Relaxed structures from a DFT study of H2S adsorbed on bare Si(100), with buckled dimers (p(2×2))

They can include metastable forms and reference structures, such as a clean host or a free molecule. Learned potentials proposed many of the starting structures, and made any amorphous part.

A slab (H18SSi56), relaxed in r2SCAN+rVV10 with the first 32 atoms held:
75
Lattice="10.8715 0 0 0 10.8715 0 0 0 26" pbc="T T F"
H 0.814 0.797 5.007
H 6.227 0.815 5
H 1.92 1.904 5.007
H 7.338 1.927 5
H 3.515 3.532 5.007
H 8.969 3.509 5
H 4.622 4.638 5.007
H 10.08 4.62 5
H 6.25 6.233 5.007
H 0.791 6.251 5
H 7.356 7.339 5.007
H 1.903 7.362 5
H 3.533 8.945 5
H 8.951 8.968 5.007
H 4.644 10.056 5
H 10.057 10.074 5.007
Si 0 0 5.929
Si 5.436 0 5.929
Si 2.718 2.718 5.929
Si 8.154 2.718 5.929
Si 0 5.436 5.929
Si 5.436 5.436 5.929
Si 2.718 8.154 5.929
Si 8.154 8.154 5.929
Si 4.077 1.359 7.287
Si 9.513 1.359 7.287
Si 1.359 4.077 7.287
Si 6.795 4.077 7.287
Si 4.077 6.795 7.287
Si 9.513 6.795 7.287
Si 1.359 9.513 7.287
Si 6.795 9.513 7.287
Si 8.143 0.014 8.645
Si 5.487 2.671 8.639
Si 10.825 2.762 8.643
Si 2.709 5.446 8.644
Si 8.16 5.427 8.646
Si 0.044 8.115 8.642
Si 5.393 8.197 8.646
Si 2.731 10.852 8.641
Si 1.339 1.37 9.891
Si 4.108 4.055 9.895
Si 6.769 6.812 9.914
Si 9.534 9.499 9.905
Si 6.818 1.34 10.103
Si 9.482 4.093 10.098
Si 1.38 6.782 10.094
Si 4.062 9.535 10.103
Si 10.866 0.013 11.237
Si 2.727 2.7 11.192
Si 5.426 5.439 11.24
Si 8.155 8.16 11.226
Si 5.436 0.009 11.512
Si 8.139 2.726 11.522
Si 10.867 5.438 11.486
Si 2.72 8.156 11.508
Si 1.396 3.924 12.663
Si 9.506 6.938 12.748
Si 9.659 1.376 12.784
Si 4.088 1.532 12.763
Si 6.613 4.069 12.784
Si 4.216 6.777 12.751
Si 6.802 9.371 12.765
Si 1.215 9.523 12.758
Si 2.036 0.714 13.478
Si 7.44 6.127 13.479
Si 8.86 10.178 13.525
Si 3.302 4.827 13.705
Si 0.48 2.321 14.175
Si 5.878 7.703 14.191
Si 10.441 8.582 14.206
Si 4.968 3.167 14.275
H 1.454 6.274 15.411
H 1.523 4.331 15.783
S 2.401 5.388 15.822

A slab (H18SSi56), relaxed in r2SCAN+rVV10 with the first 32 atoms held:
75
Lattice="10.8715 0 0 0 10.8715 0 0 0 26" pbc="T T F"
H 0.814 0.797 5.007
H 6.227 0.815 5
H 1.92 1.904 5.007
H 7.338 1.927 5
H 3.515 3.532 5.007
H 8.969 3.509 5
H 4.622 4.638 5.007
H 10.08 4.62 5
H 6.25 6.233 5.007
H 0.791 6.251 5
H 7.356 7.339 5.007
H 1.903 7.362 5
H 3.533 8.945 5
H 8.951 8.968 5.007
H 4.644 10.056 5
H 10.057 10.074 5.007
Si 0 0 5.929
Si 5.436 0 5.929
Si 2.718 2.718 5.929
Si 8.154 2.718 5.929
Si 0 5.436 5.929
Si 5.436 5.436 5.929
Si 2.718 8.154 5.929
Si 8.154 8.154 5.929
Si 4.077 1.359 7.287
Si 9.513 1.359 7.287
Si 1.359 4.077 7.287
Si 6.795 4.077 7.287
Si 4.077 6.795 7.287
Si 9.513 6.795 7.287
Si 1.359 9.513 7.287
Si 6.795 9.513 7.287
Si 8.146 0.012 8.647
Si 5.488 2.672 8.639
Si 10.826 2.763 8.641
Si 2.708 5.447 8.645
Si 8.155 5.43 8.647
Si 0.044 8.118 8.645
Si 5.392 8.194 8.646
Si 2.732 10.848 8.639
Si 1.341 1.367 9.883
Si 4.111 4.059 9.894
Si 6.762 6.811 9.921
Si 9.537 9.502 9.916
Si 6.82 1.339 10.101
Si 9.483 4.098 10.092
Si 1.38 6.785 10.094
Si 4.058 9.526 10.103
Si 10.87 0.027 11.245
Si 2.732 2.694 11.177
Si 8.153 8.158 11.231
Si 5.413 5.445 11.255
Si 8.143 2.732 11.513
Si 10.864 5.444 11.481
Si 2.719 8.15 11.521
Si 5.436 10.87 11.501
Si 1.404 3.926 12.635
Si 4.095 1.522 12.746
Si 9.655 1.391 12.787
Si 6.621 4.069 12.775
Si 4.198 6.765 12.787
Si 9.507 6.94 12.756
Si 6.793 9.368 12.764
Si 1.214 9.524 12.766
Si 2.049 0.708 13.475
Si 7.441 6.126 13.483
Si 8.849 10.188 13.507
Si 3.298 4.797 13.74
Si 0.498 2.334 14.156
Si 5.879 7.7 14.198
Si 10.418 8.608 14.201
Si 4.985 3.146 14.258
H 1.406 4.001 15.58
S 2.235 5.134 15.809
H 3.099 4.432 16.574

A slab (H18SSi56), relaxed in r2SCAN+rVV10 with the first 32 atoms held:
75
Lattice="10.8715 0 0 0 10.8715 0 0 0 26" pbc="T T F"
H 0.814 0.797 5.007
H 6.227 0.815 5
H 1.92 1.904 5.007
H 7.338 1.927 5
H 3.515 3.532 5.007
H 8.969 3.509 5
H 4.622 4.638 5.007
H 10.08 4.62 5
H 6.25 6.233 5.007
H 0.791 6.251 5
H 7.356 7.339 5.007
H 1.903 7.362 5
H 3.533 8.945 5
H 8.951 8.968 5.007
H 4.644 10.056 5
H 10.057 10.074 5.007
Si 0 0 5.929
Si 5.436 0 5.929
Si 2.718 2.718 5.929
Si 8.154 2.718 5.929
Si 0 5.436 5.929
Si 5.436 5.436 5.929
Si 2.718 8.154 5.929
Si 8.154 8.154 5.929
Si 4.077 1.359 7.287
Si 9.513 1.359 7.287
Si 1.359 4.077 7.287
Si 6.795 4.077 7.287
Si 4.077 6.795 7.287
Si 9.513 6.795 7.287
Si 1.359 9.513 7.287
Si 6.795 9.513 7.287
Si 5.481 2.679 8.64
Si 10.831 2.76 8.642
Si 8.171 5.42 8.643
Si 2.709 5.451 8.639
Si 0.033 8.112 8.643
Si 5.395 8.198 8.641
Si 2.727 10.866 8.645
Si 8.145 -0.001 8.653
Si 1.332 1.374 9.91
Si 4.097 4.062 9.903
Si 6.794 6.824 9.895
Si 9.532 9.479 9.935
Si 6.815 1.345 10.086
Si 9.497 4.091 10.099
Si 1.374 6.778 10.08
Si 4.061 9.537 10.092
Si 10.858 0.015 11.241
Si 2.719 2.725 11.23
Si 5.453 5.449 11.209
Si 8.128 8.143 11.271
Si 5.432 0.017 11.494
Si 8.177 2.689 11.499
Si 0.017 5.432 11.494
Si 2.686 8.179 11.477
Si 6.664 4.061 12.716
Si 4.145 6.765 12.698
Si 6.881 9.485 12.742
Si 9.632 1.292 12.765
Si 4.069 1.512 12.753
Si 1.342 3.917 12.77
Si 9.579 6.946 12.781
Si 1.2 9.524 12.766
Si 1.999 0.71 13.48
Si 3.405 4.702 13.493
Si 7.609 6.023 13.504
Si 5.943 7.675 13.914
Si 8.703 10.35 13.97
Si 0.412 2.259 14.187
Si 5.013 3.165 14.19
Si 10.421 8.633 14.224
H 5.66 7.884 15.36
H 7.255 0.962 15.623
S 8.132 0.001 15.985

A slab (H18SSi56), relaxed in r2SCAN+rVV10 with the first 32 atoms held:
75
Lattice="10.8715 0 0 0 10.8715 0 0 0 26" pbc="T T F"
H 0.814 0.797 5.007
H 6.227 0.815 5
H 1.92 1.904 5.007
H 7.338 1.927 5
H 3.515 3.532 5.007
H 8.969 3.509 5
H 4.622 4.638 5.007
H 10.08 4.62 5
H 6.25 6.233 5.007
H 0.791 6.251 5
H 7.356 7.339 5.007
H 1.903 7.362 5
H 3.533 8.945 5
H 8.951 8.968 5.007
H 4.644 10.056 5
H 10.057 10.074 5.007
Si 0 0 5.929
Si 5.436 0 5.929
Si 2.718 2.718 5.929
Si 8.154 2.718 5.929
Si 0 5.436 5.929
Si 5.436 5.436 5.929
Si 2.718 8.154 5.929
Si 8.154 8.154 5.929
Si 4.077 1.359 7.287
Si 9.513 1.359 7.287
Si 1.359 4.077 7.287
Si 6.795 4.077 7.287
Si 4.077 6.795 7.287
Si 9.513 6.795 7.287
Si 1.359 9.513 7.287
Si 6.795 9.513 7.287
Si 8.14 0.009 8.639
Si 5.477 2.688 8.641
Si 10.831 2.759 8.643
Si 8.17 5.419 8.644
Si 0.038 8.11 8.64
Si 5.391 8.195 8.641
Si 2.723 10.863 8.645
Si 2.721 5.445 8.653
Si 1.347 1.389 9.912
Si 4.114 4.061 9.938
Si 6.766 6.798 9.896
Si 9.529 9.495 9.906
Si 6.812 1.345 10.075
Si 9.501 4.094 10.1
Si 1.374 6.775 10.084
Si 4.05 9.528 10.091
Si 10.87 0 11.233
Si 2.705 2.735 11.244
Si 8.143 8.134 11.211
Si 5.455 5.462 11.277
Si 5.407 0.038 11.469
Si 8.159 2.699 11.489
Si 0.035 5.412 11.501
Si 2.698 8.156 11.495
Si 4.098 6.703 12.741
Si 9.532 6.92 12.715
Si 6.82 9.455 12.688
Si 9.672 1.378 12.765
Si 4.066 1.514 12.764
Si 1.435 3.962 12.77
Si 6.645 3.999 12.781
Si 1.206 9.517 12.758
Si 2.013 0.712 13.482
Si 7.566 5.974 13.485
Si 8.886 10.186 13.477
Si 5.916 7.648 13.888
Si 3.243 4.888 13.979
Si 0.463 2.302 14.18
Si 4.958 3.164 14.222
Si 10.413 8.582 14.186
H 2.805 5.351 15.329
S 5.429 8.007 15.95
H 6.624 8.534 16.275

A slab (H18SSi56), relaxed in r2SCAN+rVV10 with the first 32 atoms held:
75
Lattice="10.8715 0 0 0 10.8715 0 0 0 26" pbc="T T F"
H 0.814 0.797 5.007
H 6.227 0.815 5
H 1.92 1.904 5.007
H 7.338 1.927 5
H 3.515 3.532 5.007
H 8.969 3.509 5
H 4.622 4.638 5.007
H 10.08 4.62 5
H 6.25 6.233 5.007
H 0.791 6.251 5
H 7.356 7.339 5.007
H 1.903 7.362 5
H 3.533 8.945 5
H 8.951 8.968 5.007
H 4.644 10.056 5
H 10.057 10.074 5.007
Si 0 0 5.929
Si 5.436 0 5.929
Si 2.718 2.718 5.929
Si 8.154 2.718 5.929
Si 0 5.436 5.929
Si 5.436 5.436 5.929
Si 2.718 8.154 5.929
Si 8.154 8.154 5.929
Si 4.077 1.359 7.287
Si 9.513 1.359 7.287
Si 1.359 4.077 7.287
Si 6.795 4.077 7.287
Si 4.077 6.795 7.287
Si 9.513 6.795 7.287
Si 1.359 9.513 7.287
Si 6.795 9.513 7.287
Si 8.141 0.008 8.64
Si 5.478 2.685 8.642
Si 10.831 2.759 8.643
Si 8.17 5.419 8.643
Si 0.039 8.109 8.64
Si 5.391 8.195 8.641
Si 2.724 10.863 8.645
Si 2.72 5.445 8.653
Si 1.347 1.388 9.911
Si 4.114 4.06 9.934
Si 6.767 6.798 9.896
Si 9.53 9.494 9.906
Si 6.812 1.343 10.079
Si 9.5 4.094 10.098
Si 1.374 6.775 10.086
Si 4.05 9.527 10.092
Si 10.87 -0.001 11.233
Si 2.709 2.732 11.241
Si 8.145 8.136 11.211
Si 5.449 5.462 11.27
Si 5.408 0.031 11.475
Si 8.159 2.702 11.49
Si 0.029 5.415 11.5
Si 2.698 8.157 11.497
Si 4.1 6.703 12.739
Si 9.531 6.926 12.722
Si 6.822 9.446 12.695
Si 9.672 1.378 12.765
Si 4.068 1.516 12.766
Si 1.426 3.956 12.76
Si 6.643 4.006 12.778
Si 1.206 9.517 12.762
Si 2.01 0.716 13.482
Si 7.569 5.975 13.5
Si 8.888 10.183 13.48
Si 5.916 7.642 13.902
Si 3.236 4.88 13.965
Si 0.459 2.303 14.183
Si 4.96 3.165 14.226
Si 10.419 8.582 14.196
H 5.708 7.924 15.352
S 2.426 5.502 15.87
H 3.609 5.834 16.419
